Relaxed crystal structures

Cu2SiSe3 (Cc), relaxed in r2SCANh:
{"group": "Cc", "cell": {"a": 6.672, "b": 11.75, "c": 6.659, "beta": 108.2}, "sites": [["Cu", "4a", 0, 0.0876, 0], ["Cu", "4a", 0.0096, 0.2547, 0.5017], ["Si", "4a", 0.0275, 0.4157, 0.0234], ["Se", "4a", 0.3817, 0.4156, 0.1203], ["Se", "4a", 0.3898, 0.0776, 0.1458], ["Se", "4a", 0.3886, 0.2402, 0.6244]]}

PbCu2SiSe4 (P3121), relaxed in r2SCANh:
{"group": "P3_121", "cell": {"a": 6.38, "c": 15.972}, "sites": [["Pb", "3b", 0.4941, 0, "5/6"], ["Si", "3a", 0.7319, 0, "1/3"], ["Cu", "6c", 0.5569, 0.8956, 0.0757], ["Se", "6c", 0.2196, 0.8892, 0.002], ["Se", "6c", 0.4749, 0.4984, 0.1123]]}

Cu3SiSe3 (R-3), relaxed in r2SCANh:
{"group": "R-3", "cell": {"a": 6.907, "c": 21.373}, "sites": [["Si", "6c", 0, 0, 0.055], ["Se", "18f", 0.3247, -0.0062, 0.0813], ["Cu", "18f", 0.3902, 0.0442, 0.1924]]}

Cu3AlSi2B12 (P42/mmc), relaxed in r2SCANh:
{"group": "P4_2/mmc", "cell": {"a": 7.367, "c": 6.267}, "sites": [["B", "8o", 0, 0.6227, 0.2238], ["B", "8p", 0.1962, 0.5, 0.1438], ["B", "8q", 0.1239, 0.7024, 0], ["Si", "4j", 0.2379, 0, 0], ["Al", "2f", 0.5, 0.5, 0.25], ["Cu", "4k", 0.2386, 0.5, 0.5], ["Cu", "2e", 0, 0, 0.25]]}

CuSiAsS (R3m), relaxed in r2SCANh:
{"group": "R3m", "cell": {"a": 3.77, "c": 18.524}, "sites": [["Si", "3a", 0, 0, 0], ["S", "3a", 0, 0, 0.1131], ["Cu", "3a", 0, 0, 0.4827], ["As", "3a", 0, 0, 0.612]]}

CuAlSiAs2S (C2221), relaxed in r2SCANh:
{"group": "C222_1", "cell": {"a": 5.425, "b": 16.426, "c": 5.416}, "sites": [["Si", "4b", 0, 0.7516, 0.25], ["Cu", "4b", 0, 0.423, 0.25], ["Al", "4b", 0, 0.0795, 0.25], ["As", "8c", 0.2607, 0.8356, 0.4957], ["S", "4a", 0.2406, 0, 0]]}

Cu2SnSiSe4 (P3121), relaxed in r2SCANh:
{"group": "P3_121", "cell": {"a": 6.408, "c": 15.912}, "sites": [["Sn", "3b", 0.4596, 0, "5/6"], ["Si", "3a", 0.7536, 0, "1/3"], ["Cu", "6c", 0.5318, 0.8657, 0.0721], ["Se", "6c", 0.2035, 0.8715, -0.0014], ["Se", "6c", 0.4493, 0.4741, 0.1136]]}

Cu2BeSiTe4 (I-4), relaxed in r2SCANh:
{"group": "I-4", "cell": {"a": 5.9, "c": 11.483}, "sites": [["Cu", "2a", 0, 0, 0], ["Si", "2b", 0, 0, 0.5], ["Cu", "2c", 0, 0.5, 0.25], ["Be", "2d", 0, 0.5, 0.75], ["Te", "8g", 0.2606, 0.2444, 0.1291]]}

Cu6TiSi2S9 (Imm2), relaxed in r2SCANh:
{"group": "Imm2", "cell": {"a": 10.922, "b": 11.184, "c": 5.252}, "sites": [["Ti", "2a", 0, 0, 0.0143], ["Si", "4d", 0, 0.3388, -0.0181], ["Cu", "4c", 0.3315, 0, 0.0056], ["Cu", "8e", 0.3352, 0.3304, 0.0189], ["S", "4d", 0, 0.1861, 0.2416], ["S", "2b", 0, 0.5, 0.2325], ["S", "8e", 0.3376, 0.1636, 0.2689], ["S", "4c", 0.3392, 0.5, 0.257]]}

Cu2SnSiS4 (P3121), relaxed in r2SCANh:
{"group": "P3_121", "cell": {"a": 6.091, "c": 15.084}, "sites": [["Sn", "3b", 0.4777, 0, "5/6"], ["Si", "3a", 0.7468, 0, "1/3"], ["Cu", "6c", 0.5441, 0.8803, 0.0737], ["S", "6c", 0.2123, 0.8851, -0.001], ["S", "6c", 0.4492, 0.4797, 0.1119]]}
